Relaxed structures: P41212 SiO2(100) on P63/mmc WSe2(0001)

3 cells of SiO2(100) on 11 of WSe2(0001), with [01-1] along [5-4-10]; the film is strained by +3.7% and −1.8% in the plane and −0.1% along its normal. The learned potential PET-MAD placed the film on the substrate, for up to three pairs of terminations. DFT then relaxed up to 6 Å on each side of the interface, with the rest of the substrate held and the rest of the film rigid, and the same atoms of each slab alone.

The interface (96 O, 88 Se, 48 Si and 44 W atoms), relaxed in r2SCAN+rVV10:
276
Lattice="-1.6497 8.5719 0 -11.5476 -2.8573 0 0 0 57.6" pbc="T T F"
Se -9.892 -1.912 6.945
Se -11.541 0.946 6.945
Se -8.242 0.946 6.945
Se -4.943 0.946 6.945
Se -1.643 0.946 6.945
Se -9.892 3.803 6.945
Se -6.592 3.803 6.945
Se -3.293 3.803 6.945
Se -8.242 6.66 6.945
Se -4.943 6.66 6.945
Se -1.643 6.66 6.945
W -11.544 -0.959 8.609
W -8.245 -0.959 8.609
W -4.945 -0.959 8.609
W -9.894 1.898 8.609
W -6.595 1.898 8.609
W -3.296 1.898 8.609
W -11.544 4.755 8.609
W -8.245 4.755 8.609
W -4.945 4.755 8.609
W -1.646 4.755 8.609
W -3.296 7.613 8.609
Se -9.894 -1.912 10.269
Se -11.544 0.945 10.269
Se -8.245 0.945 10.269
Se -4.945 0.945 10.269
Se -1.646 0.945 10.269
Se -9.894 3.803 10.269
Se -6.595 3.802 10.269
Se -3.296 3.802 10.269
Se -8.245 6.66 10.269
Se -4.945 6.66 10.269
Se -1.646 6.66 10.269
Se -11.548 -0.952 13.585
Se -8.248 -0.952 13.585
Se -4.949 -0.952 13.585
Se -9.898 1.905 13.585
Se -6.599 1.905 13.585
Se -3.299 1.905 13.585
Se -11.548 4.762 13.585
Se -8.248 4.762 13.585
Se -4.949 4.762 13.585
Se -1.65 4.762 13.585
Se -3.299 7.619 13.585
W -9.898 -1.905 15.252
W -11.548 0.952 15.252
W -8.248 0.952 15.252
W -4.949 0.952 15.252
W -1.65 0.952 15.252
W -9.898 3.81 15.252
W -6.599 3.81 15.252
W -3.299 3.81 15.252
W -8.248 6.667 15.252
W -4.949 6.667 15.252
W -1.65 6.667 15.252
Se -11.548 -0.952 16.918
Se -8.248 -0.952 16.918
Se -4.949 -0.952 16.918
Se -9.898 1.905 16.918
Se -6.599 1.905 16.918
Se -3.299 1.905 16.918
Se -11.548 4.762 16.918
Se -8.248 4.762 16.918
Se -4.949 4.762 16.918
Se -1.65 4.762 16.918
Se -3.299 7.619 16.918
Se -9.898 -1.905 20.127
Se -11.548 0.952 20.127
Se -8.248 0.952 20.127
Se -4.949 0.952 20.127
Se -1.65 0.952 20.127
Se -9.898 3.81 20.127
Se -6.599 3.81 20.127
Se -3.299 3.81 20.127
Se -8.248 6.667 20.127
Se -4.949 6.667 20.127
Se -1.65 6.667 20.127
W -11.548 -0.952 21.793
W -8.248 -0.952 21.793
W -4.949 -0.952 21.793
W -9.898 1.905 21.793
W -6.599 1.905 21.793
W -3.299 1.905 21.793
W -11.548 4.762 21.793
W -8.248 4.762 21.793
W -4.949 4.762 21.793
W -1.65 4.762 21.793
W -3.299 7.619 21.793
Se -9.898 -1.905 23.459
Se -11.548 0.952 23.459
Se -8.248 0.952 23.459
Se -4.949 0.952 23.459
Se -1.65 0.952 23.459
Se -9.898 3.81 23.459
Se -6.599 3.81 23.459
Se -3.299 3.81 23.459
Se -8.248 6.667 23.459
Se -4.949 6.667 23.459
Se -1.65 6.667 23.459
Se -11.611 -0.952 26.697
Se -4.998 -0.972 26.73
Se -8.314 -0.934 26.746
Se -9.967 1.932 26.702
Se -6.659 1.913 26.727
Se -3.373 1.913 26.714
Se -11.612 4.781 26.71
Se -8.303 4.773 26.725
Se -1.735 4.755 26.708
Se -3.396 7.607 26.732
Se -5.015 4.76 26.793
W -9.977 -1.897 28.389
W -4.999 0.936 28.389
W -11.621 0.963 28.362
W -8.332 0.984 28.381
W -1.725 0.967 28.37
W -9.969 3.832 28.387
W -6.686 3.8 28.417
W -3.343 3.783 28.421
W -8.302 6.68 28.391
W -5.032 6.673 28.448
W -1.711 6.663 28.362
Se -11.632 -0.937 30
Se -10 1.934 30.04
Se -6.656 1.871 30.031
Se -3.326 7.648 30.025
Se -8.32 -0.883 30.094
Se -5.038 -0.944 30.08
Se -3.35 1.877 30.084
Se -5.012 4.689 30.118
Se -11.627 4.765 30.055
Se -8.339 4.784 30.054
Se -1.69 4.775 30.058
O -3.733 -0.171 32.231
O -1.13 3.152 32.298
O -9.574 3.788 32.315
O -6.859 3.432 32.507
O -10.111 -0.676 32.647
Si -8.64 -0.115 32.611
Si -5.524 4.25 32.628
O -8.402 1.423 32.862
O -3.368 6.702 32.917
Si -8.405 3.088 33.035
O -5.748 5.777 32.982
Si -11.709 -0.593 33.102
O -0.552 0.62 33.068
Si -4.959 7.224 33.13
Si -2.134 7.648 33.072
O -7.569 -0.987 33.412
O -4.348 3.446 33.355
O -12.376 4.013 33.456
O -8.289 3.46 34.643
O -11.599 -0.249 34.7
O -4.916 7.523 34.733
Si -3.808 3.103 34.872
Si -7.037 -0.942 34.963
Si -11.903 3.881 35.022
O -5.708 -0.05 35.074
O -2.404 3.856 35.088
O -3.655 1.534 35.244
O -10.59 4.77 35.162
O -11.71 2.336 35.407
O -8.359 6.096 35.352
Si -4.164 0.018 35.536
Si -0.86 3.727 35.529
Si -9.021 4.624 35.492
O -8.165 -0.211 35.869
O -4.903 3.766 35.856
O -1.556 7.462 35.857
O -8.959 4.199 37.045
O -4.01 -0.486 37.073
O -0.771 3.246 37.067
Si -8.623 0.048 37.41
Si -5.324 3.857 37.41
Si -2.024 7.667 37.41
O -9.966 -0.813 37.615
O -6.667 2.997 37.615
O -3.368 6.807 37.615
O -0.629 0.665 37.75
O -8.877 1.618 37.75
O -5.578 5.427 37.75
Si -11.534 -0.714 37.946
Si -8.234 3.096 37.946
Si -4.935 6.905 37.946
O -7.486 -0.616 38.344
O -4.187 3.194 38.344
O -12.435 4.146 38.344
O -11.698 -0.201 39.468
O -8.399 3.608 39.468
O -5.099 7.418 39.468
Si -7.05 -0.804 39.884
Si -3.751 3.006 39.884
Si -11.999 3.958 39.884
O -5.705 0.053 40.09
O -2.406 3.863 40.09
O -10.654 4.815 40.09
O -3.498 1.436 40.224
O -11.746 2.388 40.224
O -8.447 6.198 40.224
Si -4.138 -0.044 40.42
Si -0.838 3.766 40.42
Si -9.087 4.718 40.42
O -8.187 -0.14 40.817
O -4.888 3.669 40.817
O -1.588 7.479 40.817
O -3.972 -0.554 41.942
O -0.673 3.255 41.942
O -8.921 4.208 41.942
Si -8.623 0.048 42.357
Si -5.324 3.857 42.357
Si -2.024 7.667 42.357
O -9.966 -0.813 42.561
O -6.667 2.997 42.561
O -3.368 6.807 42.561
O -0.629 0.665 42.697
O -8.877 1.618 42.697
O -5.578 5.427 42.697
Si -11.534 -0.714 42.893
Si -8.234 3.096 42.893
Si -4.935 6.905 42.893
O -7.486 -0.616 43.291
O -4.187 3.194 43.291
O -12.435 4.146 43.291
O -11.698 -0.201 44.415
O -8.399 3.608 44.415
O -5.099 7.418 44.415
Si -7.05 -0.804 44.831
Si -3.751 3.006 44.831
Si -11.999 3.958 44.831
O -5.705 0.053 45.036
O -2.406 3.863 45.036
O -10.654 4.815 45.036
O -3.498 1.436 45.17
O -11.746 2.388 45.17
O -8.447 6.198 45.17
Si -4.138 -0.044 45.366
Si -0.838 3.766 45.366
Si -9.087 4.718 45.366
O -8.187 -0.14 45.764
O -4.888 3.669 45.764
O -1.588 7.479 45.764
O -3.922 -0.498 46.905
O -12.171 0.454 46.905
O -8.871 4.264 46.905
Si -8.567 0.088 47.316
Si -5.268 3.898 47.316
Si -1.968 7.707 47.316
O -0.617 0.715 47.526
O -8.865 1.667 47.526
O -5.566 5.477 47.526
O -9.916 -0.759 47.618
O -6.617 3.051 47.618
O -3.318 6.861 47.618
Si -11.503 -0.712 47.812
Si -8.204 3.098 47.812
Si -4.904 6.907 47.812
O -7.349 -0.434 48.235
O -4.05 3.376 48.235
O -12.298 4.328 48.235
O -11.922 -0.254 49.337
O -8.622 3.555 49.337
O -5.323 7.365 49.337
Si -4.466 0.054 49.843
Si -1.167 3.864 49.843
Si -9.415 4.816 49.843
Si -7.419 -0.723 49.874
O -3.721 1.42 49.899
O -11.97 2.373 49.899
Si -4.119 3.086 49.874
Si -12.367 4.039 49.874
O -8.67 6.182 49.899
O -5.921 -0.112 50.376
O -2.622 3.698 50.376
O -10.87 4.65 50.376
O -8.672 -0.282 50.614
O -5.373 3.527 50.614
O -2.073 7.337 50.614

The strained slab of P41212 SiO2(100) alone (96 O and 48 Si atoms), relaxed in r2SCAN+rVV10:
144
Lattice="-1.6497 8.5719 0 -11.5476 -2.8573 0 0 0 32" pbc="T T F"
O -4.684 -0.898 6.832
O -1.378 2.922 6.828
O -9.633 3.857 6.833
O -10.135 0.1 6.957
O -6.839 3.908 6.957
O -3.54 7.719 6.957
O -11.335 -2.069 7.521
Si -11.654 -0.405 7.52
Si -8.705 0.343 7.509
O -8.029 1.737 7.528
Si -8.357 3.399 7.523
Si -5.41 4.154 7.508
O -4.735 5.548 7.523
Si -5.059 7.211 7.521
Si -2.111 7.965 7.507
O -7.839 -0.828 8.107
O -4.541 2.984 8.106
O -12.789 3.939 8.106
O -11.504 -0.079 9.146
O -8.203 3.732 9.147
O -4.905 7.54 9.146
Si -7.115 -0.864 9.587
O -5.734 -0.061 9.641
Si -3.817 2.946 9.586
O -2.435 3.748 9.64
Si -12.065 3.9 9.586
O -10.683 4.702 9.64
O -3.608 1.424 10.029
O -11.857 2.377 10.028
O -8.556 6.186 10.031
Si -4.178 -0.092 10.074
Si -0.878 3.718 10.073
Si -9.127 4.67 10.074
O -8.2 -0.076 10.5
O -4.9 3.734 10.5
O -1.601 7.544 10.5
O -4.084 -0.609 11.605
O -0.785 3.201 11.604
O -9.034 4.153 11.605
Si -8.675 0.054 12.037
Si -5.376 3.864 12.037
Si -2.077 7.674 12.037
O -10.019 -0.806 12.242
O -6.72 3.004 12.242
O -3.42 6.813 12.242
O -0.681 0.672 12.377
O -8.93 1.624 12.377
O -5.63 5.434 12.377
Si -11.586 -0.707 12.573
Si -8.287 3.102 12.573
Si -4.988 6.912 12.573
O -7.539 -0.609 12.971
O -4.24 3.201 12.971
O -12.488 4.153 12.971
O -11.751 -0.195 14.095
O -8.451 3.615 14.095
O -5.152 7.425 14.095
Si -7.103 -0.797 14.511
Si -3.804 3.012 14.511
Si -12.052 3.965 14.511
O -5.758 0.06 14.717
O -2.459 3.869 14.717
O -10.707 4.822 14.717
O -3.55 1.442 14.851
O -11.798 2.395 14.851
O -8.499 6.205 14.851
Si -4.19 -0.037 15.047
Si -0.891 3.773 15.047
Si -9.139 4.725 15.047
O -8.24 -0.133 15.444
O -4.94 3.676 15.444
O -1.641 7.486 15.444
O -4.025 -0.548 16.569
O -0.725 3.262 16.569
O -8.973 4.214 16.569
Si -8.675 0.054 16.984
Si -5.376 3.864 16.984
Si -2.077 7.674 16.984
O -10.019 -0.806 17.188
O -6.72 3.004 17.188
O -3.42 6.813 17.188
O -0.681 0.672 17.324
O -8.93 1.624 17.324
O -5.63 5.434 17.324
Si -11.586 -0.707 17.52
Si -8.287 3.102 17.52
Si -4.988 6.912 17.52
O -7.539 -0.609 17.918
O -4.24 3.201 17.918
O -12.488 4.153 17.918
O -11.751 -0.195 19.042
O -8.451 3.615 19.042
O -5.152 7.425 19.042
Si -7.103 -0.797 19.458
Si -3.804 3.012 19.458
Si -12.052 3.965 19.458
O -5.758 0.06 19.663
O -2.459 3.869 19.663
O -10.707 4.822 19.663
O -3.55 1.442 19.797
O -11.798 2.395 19.797
O -8.499 6.205 19.797
Si -4.19 -0.037 19.993
Si -0.891 3.773 19.993
Si -9.139 4.725 19.993
O -8.24 -0.133 20.39
O -4.94 3.676 20.39
O -1.641 7.486 20.39
O -3.975 -0.492 21.532
O -0.676 3.318 21.532
O -8.924 4.271 21.532
Si -8.62 0.095 21.943
Si -5.32 3.904 21.943
Si -2.021 7.714 21.943
O -9.969 -0.752 22.245
O -0.669 0.722 22.153
O -8.918 1.674 22.153
O -6.67 3.058 22.245
O -5.618 5.484 22.153
O -3.37 6.868 22.245
Si -11.556 -0.705 22.439
Si -8.256 3.104 22.439
Si -4.957 6.914 22.439
O -7.402 -0.427 22.862
O -4.103 3.382 22.862
O -12.351 4.335 22.862
O -11.974 -0.248 23.963
O -8.675 3.562 23.963
O -5.376 7.372 23.963
Si -7.471 -0.717 24.501
Si -4.519 0.061 24.47
O -3.774 1.427 24.526
O -12.022 2.379 24.526
Si -4.172 3.093 24.501
Si -1.22 3.87 24.47
Si -12.42 4.045 24.501
Si -9.468 4.823 24.47
O -8.723 6.189 24.526
O -5.973 -0.105 25.003
O -2.674 3.704 25.003
O -10.922 4.657 25.003
O -8.725 -0.276 25.241
O -5.425 3.534 25.241
O -2.126 7.344 25.241

The interface (96 O, 88 Se, 48 Si and 44 W atoms), relaxed in r2SCAN+rVV10:
276
Lattice="-1.6497 8.5719 0 -11.5476 -2.8573 0 0 0 60.48" pbc="T T F"
Se -9.892 -1.912 6.953
Se -11.541 0.946 6.953
Se -8.242 0.946 6.953
Se -4.943 0.946 6.953
Se -1.643 0.946 6.953
Se -9.892 3.803 6.953
Se -6.592 3.803 6.953
Se -3.293 3.803 6.953
Se -8.242 6.66 6.953
Se -4.943 6.66 6.953
Se -1.643 6.66 6.953
W -11.544 -0.959 8.616
W -8.245 -0.959 8.616
W -4.945 -0.959 8.616
W -9.894 1.898 8.616
W -6.595 1.898 8.616
W -3.296 1.898 8.616
W -11.544 4.755 8.616
W -8.245 4.755 8.616
W -4.945 4.755 8.616
W -1.646 4.755 8.616
W -3.296 7.613 8.616
Se -9.894 -1.912 10.277
Se -11.544 0.945 10.277
Se -8.245 0.945 10.277
Se -4.945 0.945 10.277
Se -1.646 0.945 10.277
Se -9.894 3.803 10.277
Se -6.595 3.802 10.277
Se -3.296 3.802 10.277
Se -8.245 6.66 10.277
Se -4.945 6.66 10.277
Se -1.646 6.66 10.277
Se -11.548 -0.952 13.593
Se -8.248 -0.952 13.593
Se -4.949 -0.952 13.593
Se -9.898 1.905 13.593
Se -6.599 1.905 13.593
Se -3.299 1.905 13.593
Se -11.548 4.762 13.593
Se -8.248 4.762 13.593
Se -4.949 4.762 13.593
Se -1.65 4.762 13.593
Se -3.299 7.619 13.593
W -9.898 -1.905 15.259
W -11.548 0.952 15.259
W -8.248 0.952 15.259
W -4.949 0.952 15.259
W -1.65 0.952 15.259
W -9.898 3.81 15.259
W -6.599 3.81 15.259
W -3.299 3.81 15.259
W -8.248 6.667 15.259
W -4.949 6.667 15.259
W -1.65 6.667 15.259
Se -11.548 -0.952 16.925
Se -8.248 -0.952 16.925
Se -4.949 -0.952 16.925
Se -9.898 1.905 16.925
Se -6.599 1.905 16.925
Se -3.299 1.905 16.925
Se -11.548 4.762 16.925
Se -8.248 4.762 16.925
Se -4.949 4.762 16.925
Se -1.65 4.762 16.925
Se -3.299 7.619 16.925
Se -9.898 -1.905 20.134
Se -11.548 0.952 20.134
Se -8.248 0.952 20.134
Se -4.949 0.952 20.134
Se -1.65 0.952 20.134
Se -9.898 3.81 20.134
Se -6.599 3.81 20.134
Se -3.299 3.81 20.134
Se -8.248 6.667 20.134
Se -4.949 6.667 20.134
Se -1.65 6.667 20.134
W -11.548 -0.952 21.801
W -8.248 -0.952 21.801
W -4.949 -0.952 21.801
W -9.898 1.905 21.801
W -6.599 1.905 21.801
W -3.299 1.905 21.801
W -11.548 4.762 21.801
W -8.248 4.762 21.801
W -4.949 4.762 21.801
W -1.65 4.762 21.801
W -3.299 7.619 21.801
Se -9.898 -1.905 23.467
Se -11.548 0.952 23.467
Se -8.248 0.952 23.467
Se -4.949 0.952 23.467
Se -1.65 0.952 23.467
Se -9.898 3.81 23.467
Se -6.599 3.81 23.467
Se -3.299 3.81 23.467
Se -8.248 6.667 23.467
Se -4.949 6.667 23.467
Se -1.65 6.667 23.467
Se -11.548 -0.911 26.714
Se -8.259 -0.923 26.723
Se -4.959 -0.924 26.722
Se -9.91 1.942 26.731
Se -6.613 1.938 26.72
Se -3.32 1.952 26.714
Se -11.555 4.798 26.733
Se -8.26 4.789 26.732
Se -4.963 4.794 26.727
Se -1.663 4.801 26.727
Se -3.309 7.65 26.71
W -9.909 -1.866 28.396
W -11.563 0.987 28.391
W -8.258 0.98 28.389
W -4.962 0.985 28.381
W -1.663 0.994 28.36
W -9.91 3.844 28.401
W -6.608 3.838 28.398
W -3.315 3.851 28.394
W -8.26 6.698 28.39
W -4.956 6.701 28.388
W -1.664 6.707 28.392
Se -11.576 -0.922 30.043
Se -6.606 1.926 30.046
Se -3.308 1.936 30.044
Se -3.312 7.683 30.03
Se -8.253 -0.921 30.057
Se -4.956 -0.918 30.052
Se -9.909 1.932 30.061
Se -11.563 4.802 30.065
Se -8.254 4.796 30.064
Se -4.963 4.8 30.065
Se -1.663 4.803 30.06
O -3.359 6.489 32.631
O -9.941 -0.781 32.681
O -6.684 3.208 32.746
O -0.791 1.349 33.949
Si -4.125 6.467 33.936
Si -10.717 -1.01 33.963
O -9.045 2.296 33.965
Si -7.445 2.848 34.007
O -5.767 6.055 33.984
O -2.596 -0.585 34.763
Si -1.95 0.827 34.839
O -10.915 0.435 34.892
Si -10.207 1.823 34.876
Si -6.927 5.618 34.91
O -7.674 4.248 35.002
O -10.129 -2.041 35.122
O -6.818 1.784 35.115
O -3.557 5.505 35.156
O -2.456 1.725 36.038
O -10.649 2.762 36.064
O -7.348 6.608 36.064
Si -9.552 -1.976 36.601
Si -6.249 1.846 36.6
Si -2.941 5.604 36.612
O -8.146 -1.165 36.67
O -4.843 2.656 36.668
O -1.543 6.433 36.653
Si -6.611 -1.142 37.14
Si -3.302 2.626 37.116
Si -11.558 3.603 37.132
O -6.021 0.35 37.181
O -2.67 4.102 37.166
O -10.973 5.096 37.173
O -10.616 -1.206 37.547
O -7.316 2.609 37.548
O -3.999 6.387 37.556
O -3.176 1.993 38.592
O -11.424 2.963 38.604
O -8.122 6.777 38.606
Si -11.081 -1.107 39.08
Si -7.781 2.702 39.08
Si -4.482 6.512 39.08
O -0.877 0.89 39.285
O -9.125 1.842 39.285
O -5.826 5.652 39.285
O -3.087 -0.49 39.42
O -11.335 0.463 39.42
O -8.035 4.272 39.42
Si -2.444 0.988 39.616
Si -10.692 1.941 39.616
Si -7.393 5.75 39.616
O -9.944 -1.771 40.014
O -6.645 2.039 40.014
O -3.346 5.849 40.014
O -2.608 1.501 41.138
O -10.857 2.453 41.138
O -7.557 6.263 41.138
Si -9.508 -1.959 41.554
Si -6.209 1.851 41.554
Si -2.91 5.661 41.554
O -8.163 -1.102 41.76
O -4.864 2.708 41.76
O -1.565 6.517 41.76
O -5.955 0.281 41.894
O -2.656 4.09 41.894
O -10.904 5.043 41.894
Si -6.595 -1.199 42.09
Si -3.296 2.611 42.09
Si -11.544 3.564 42.09
O -10.645 -1.295 42.487
O -7.346 2.515 42.487
O -4.046 6.324 42.487
O -3.13 2.1 43.612
O -11.379 3.053 43.612
O -8.079 6.862 43.612
Si -11.081 -1.107 44.027
Si -7.781 2.702 44.027
Si -4.482 6.512 44.027
O -0.877 0.89 44.231
O -9.125 1.842 44.231
O -5.826 5.652 44.231
O -3.087 -0.49 44.367
O -11.335 0.463 44.367
O -8.035 4.272 44.367
Si -2.444 0.988 44.563
Si -10.692 1.941 44.563
Si -7.393 5.75 44.563
O -9.944 -1.771 44.961
O -6.645 2.039 44.961
O -3.346 5.849 44.961
O -2.608 1.501 46.085
O -10.857 2.453 46.085
O -7.557 6.263 46.085
Si -9.508 -1.959 46.501
Si -6.209 1.851 46.501
Si -2.91 5.661 46.501
O -8.163 -1.102 46.706
O -4.864 2.708 46.706
O -1.565 6.517 46.706
O -5.955 0.281 46.84
O -2.656 4.09 46.84
O -10.904 5.043 46.84
Si -6.595 -1.199 47.036
Si -3.296 2.611 47.036
Si -11.544 3.564 47.036
O -10.645 -1.295 47.433
O -7.346 2.515 47.433
O -4.046 6.324 47.433
O -3.075 2.187 48.575
O -11.324 3.14 48.575
O -8.024 6.949 48.575
Si -11.099 -0.995 48.943
Si -7.799 2.814 48.943
Si -4.5 6.624 48.943
O -3.106 -0.376 49.127
O -11.354 0.577 49.127
O -8.055 4.386 49.127
O -0.841 0.99 49.33
O -9.09 1.943 49.33
O -5.79 5.753 49.33
Si -2.451 1.048 49.538
Si -10.7 2.001 49.538
Si -7.4 5.81 49.538
O -9.881 -1.412 49.973
O -6.582 2.398 49.973
O -3.283 6.207 49.973
O -2.823 1.36 51.051
O -11.071 2.313 51.051
O -7.772 6.122 51.051
O -6.754 0.062 51.197
Si -6.1 1.469 51.152
O -3.454 3.872 51.197
O -11.703 4.825 51.197
Si -2.801 5.279 51.152
Si -11.049 6.231 51.152
O -8.345 -1.76 52.131
O -5.046 2.05 52.131
O -1.747 5.86 52.131
Si -6.681 -1.373 52.166
Si -3.382 2.437 52.166
Si -11.63 3.39 52.166
O -6.005 -1.156 53.498
O -2.705 2.654 53.498
O -10.954 3.606 53.498

The strained slab of P41212 SiO2(100) alone (96 O and 48 Si atoms), relaxed in r2SCAN+rVV10:
144
Lattice="-1.6497 8.5719 0 -11.5476 -2.8573 0 0 0 34.56" pbc="T T F"
O -9.949 -0.771 6.898
O -6.651 3.038 6.9
O -3.351 6.848 6.899
Si -10.698 -0.999 8.19
O -0.78 1.378 8.225
O -9.03 2.33 8.225
Si -7.399 2.81 8.191
O -5.73 6.14 8.225
Si -4.1 6.62 8.19
O -2.622 -0.505 9.145
O -10.871 0.447 9.146
Si -1.921 0.882 9.14
Si -10.17 1.833 9.14
O -7.571 4.257 9.146
Si -6.87 5.644 9.14
O -10.115 -2.029 9.357
O -6.815 1.78 9.358
O -3.516 5.59 9.357
O -2.41 1.831 10.3
O -10.659 2.783 10.299
O -7.36 6.593 10.299
Si -9.54 -1.951 10.834
Si -6.24 1.859 10.834
Si -2.941 5.668 10.834
O -8.138 -1.131 10.902
O -4.839 2.679 10.903
O -1.54 6.489 10.902
Si -6.603 -1.124 11.369
O -5.998 0.361 11.411
Si -3.304 2.686 11.369
Si -11.552 3.638 11.369
O -2.698 4.171 11.411
O -10.947 5.123 11.411
O -10.609 -1.185 11.779
O -7.31 2.624 11.779
O -4.01 6.434 11.779
O -3.171 2.038 12.836
O -11.419 2.99 12.836
O -8.12 6.8 12.836
Si -11.077 -1.081 13.311
Si -7.778 2.729 13.311
Si -4.479 6.539 13.311
O -0.873 0.916 13.515
O -9.121 1.869 13.515
O -5.822 5.678 13.515
O -3.083 -0.463 13.651
O -11.331 0.489 13.651
O -8.032 4.299 13.651
Si -2.44 1.015 13.847
Si -10.689 1.967 13.847
Si -7.389 5.777 13.847
O -9.941 -1.744 14.245
O -6.641 2.066 14.245
O -3.342 5.875 14.245
O -2.605 1.528 15.369
O -10.853 2.48 15.369
O -7.554 6.29 15.369
Si -9.505 -1.932 15.785
Si -6.205 1.877 15.785
Si -2.906 5.687 15.785
O -8.16 -1.075 15.991
O -4.86 2.734 15.991
O -1.561 6.544 15.991
O -5.952 0.307 16.125
O -2.652 4.117 16.125
O -10.901 5.07 16.125
Si -6.592 -1.172 16.321
Si -3.293 2.638 16.321
Si -11.541 3.59 16.321
O -10.641 -1.268 16.718
O -7.342 2.541 16.718
O -4.043 6.351 16.718
O -3.127 2.127 17.843
O -11.375 3.079 17.843
O -8.076 6.889 17.843
Si -11.077 -1.081 18.258
Si -7.778 2.729 18.258
Si -4.479 6.539 18.258
O -0.873 0.916 18.462
O -9.121 1.869 18.462
O -5.822 5.678 18.462
O -3.083 -0.463 18.598
O -11.331 0.489 18.598
O -8.032 4.299 18.598
Si -2.44 1.015 18.794
Si -10.689 1.967 18.794
Si -7.389 5.777 18.794
O -9.941 -1.744 19.192
O -6.641 2.066 19.192
O -3.342 5.875 19.192
O -2.605 1.528 20.316
O -10.853 2.48 20.316
O -7.554 6.29 20.316
Si -9.505 -1.932 20.732
Si -6.205 1.877 20.732
Si -2.906 5.687 20.732
O -8.16 -1.075 20.937
O -4.86 2.734 20.937
O -1.561 6.544 20.937
O -5.952 0.307 21.071
O -2.652 4.117 21.071
O -10.901 5.07 21.071
Si -6.592 -1.172 21.267
Si -3.293 2.638 21.267
Si -11.541 3.59 21.267
O -10.641 -1.268 21.664
O -7.342 2.541 21.664
O -4.043 6.351 21.664
O -3.072 2.214 22.805
O -11.32 3.166 22.805
O -8.021 6.976 22.805
Si -11.095 -0.969 23.173
Si -7.796 2.841 23.173
Si -4.496 6.651 23.173
O -3.103 -0.349 23.357
O -11.351 0.603 23.357
O -8.052 4.413 23.357
O -0.838 1.017 23.561
O -9.086 1.969 23.561
O -5.787 5.779 23.561
Si -2.448 1.075 23.768
Si -10.696 2.027 23.768
Si -7.397 5.837 23.768
O -9.878 -1.385 24.204
O -6.578 2.424 24.204
O -3.279 6.234 24.204
O -2.819 1.387 25.282
O -11.067 2.339 25.282
O -7.768 6.149 25.282
Si -9.396 -2.314 25.383
O -6.75 0.089 25.427
Si -6.096 1.496 25.383
O -3.451 3.899 25.427
O -11.699 4.851 25.427
Si -2.797 5.305 25.383
O -8.342 -1.733 26.362
Si -6.677 -1.346 26.397
O -5.042 2.077 26.362
Si -3.378 2.464 26.397
Si -11.626 3.416 26.397
O -1.743 5.887 26.362
O -6.001 -1.129 27.729
O -2.702 2.68 27.729
O -10.95 3.633 27.729
